Relaxed structures: P-6m2 WC(10-10) on I41/amd MoB(001)

5 cells of WC(10-10) on 4 of MoB(001), with [1-21-6] along [010]; the film is strained by −1.7% and −4.1% in the plane and +1.7% along its normal. The learned potential PET-MAD placed the film on the substrate, for up to three pairs of terminations. DFT then relaxed up to 6 Å on each side of the interface, with the rest of the substrate held and the rest of the film rigid, and the same atoms of each slab alone.

The interface (24 B, 25 C, 24 Mo and 25 W atoms), relaxed in r2SCAN+rVV10:
98
Lattice="6.2301 0 0 0 6.2301 0 0 0 38.4" pbc="T T F"
B 1.558 0.004 7.409
B 4.673 0.004 7.409
B 1.558 3.119 7.409
B 4.673 3.119 7.409
Mo 0 1.559 7.739
Mo 3.115 1.559 7.739
Mo 0 4.674 7.739
Mo 3.115 4.674 7.739
Mo 1.557 0 9.64
Mo 4.672 0 9.64
Mo 1.557 3.115 9.64
Mo 4.672 3.115 9.64
B 3.113 1.557 10.271
B 6.228 1.557 10.271
B 3.113 4.672 10.271
B 6.228 4.672 10.271
B 1.556 1.558 11.343
B 4.671 1.558 11.343
B 1.556 4.673 11.343
B 4.671 4.673 11.343
Mo 3.114 0.002 12.042
Mo 6.229 0.002 12.042
Mo 3.114 3.117 12.042
Mo 6.229 3.117 12.042
Mo 1.56 1.559 13.823
Mo 4.669 1.558 13.823
Mo 1.551 4.677 13.819
Mo 4.678 4.67 13.819
B 3.116 0.007 14.537
B 0 3.12 14.539
B 3.113 3.11 14.537
B 6.228 6.227 14.539
B -0.001 1.558 15.538
B 3.114 4.673 15.529
B 3.114 1.558 15.579
B 6.229 4.673 15.574
Mo 1.565 3.124 16.262
Mo 4.67 3.124 16.261
Mo 1.559 6.222 16.261
Mo 4.665 6.222 16.262
Mo 0 1.557 17.971
Mo 3.115 4.672 18.07
Mo 3.115 1.557 18.208
Mo 0 4.672 18.202
B 4.669 0.029 18.614
B 1.561 3.084 18.614
B 4.703 3.123 18.61
B 1.526 6.221 18.61
C 4.38 0.901 19.966
C 1.851 2.21 19.966
C 5.571 3.403 19.965
C 0.659 5.938 19.966
C 3.115 4.67 20.16
W 2.492 0.32 20.856
W 0 1.556 20.868
W 3.738 2.791 20.856
W 1.238 4.045 20.853
W 4.992 5.296 20.853
C 1.254 0.929 22.531
C 4.977 2.182 22.532
C 2.495 3.422 22.541
C 0 4.67 22.528
C 3.736 5.919 22.541
W 5.606 0.308 23.402
W 3.115 1.555 23.403
W 0.625 2.803 23.402
W 4.362 4.049 23.405
W 1.869 5.292 23.405
C 4.361 0.933 25.086
C 1.869 2.179 25.086
C 5.607 3.425 25.086
C 3.115 4.671 25.086
C 0.623 5.917 25.086
W 2.493 0.308 25.955
W 0.001 1.554 25.955
W 3.739 2.8 25.955
W 1.247 4.046 25.955
W 4.985 5.292 25.955
C 1.246 0.929 27.646
C 4.984 2.175 27.646
C 2.492 3.421 27.646
C 0 4.667 27.646
C 3.738 5.913 27.646
W 5.608 0.306 28.523
W 3.116 1.552 28.523
W 0.624 2.798 28.523
W 4.362 4.044 28.523
W 1.87 5.29 28.523
C 4.359 0.926 30.221
C 1.867 2.172 30.221
C 5.605 3.418 30.221
C 3.113 4.664 30.221
C 0.621 5.91 30.221
W 2.492 0.305 31.011
W 0 1.551 31.011
W 3.738 2.797 31.011
W 1.246 4.043 31.011
W 4.984 5.289 31.011

The strained slab of P-6m2 WC(10-10) alone (25 C and 25 W atoms), relaxed in r2SCAN+rVV10:
50
Lattice="6.2301 0 0 0 6.2301 0 0 0 24" pbc="T T F"
C 4.364 0.928 6.57
C 1.872 2.174 6.571
C 5.61 3.42 6.571
C 3.118 4.666 6.571
C 0.626 5.912 6.571
W 2.495 0.305 7.23
W 0.003 1.551 7.23
W 3.741 2.797 7.23
W 1.249 4.043 7.23
W 4.987 5.289 7.23
C 1.249 0.928 8.947
C 4.987 2.174 8.947
C 2.495 3.42 8.947
C 0.003 4.666 8.947
C 3.741 5.912 8.947
W 5.611 0.305 9.807
W 3.118 1.551 9.807
W 0.626 2.797 9.807
W 4.364 4.043 9.807
W 1.872 5.289 9.807
C 4.364 0.929 11.499
C 1.872 2.175 11.499
C 5.61 3.421 11.499
C 3.118 4.667 11.499
C 0.626 5.913 11.499
W 2.496 0.303 12.368
W 0.004 1.55 12.368
W 3.742 2.796 12.368
W 1.25 4.042 12.368
W 4.988 5.288 12.368
C 1.249 0.925 14.059
C 4.987 2.171 14.059
C 2.495 3.417 14.059
C 0.003 4.663 14.059
C 3.741 5.909 14.059
W 5.611 0.302 14.935
W 3.119 1.548 14.935
W 0.627 2.794 14.935
W 4.365 4.04 14.935
W 1.873 5.286 14.935
C 4.362 0.922 16.634
C 1.87 2.168 16.634
C 5.608 3.414 16.634
C 3.116 4.66 16.634
C 0.624 5.906 16.634
W 2.494 0.301 17.424
W 0.003 1.547 17.424
W 3.74 2.793 17.424
W 1.248 4.039 17.424
W 4.987 5.285 17.424
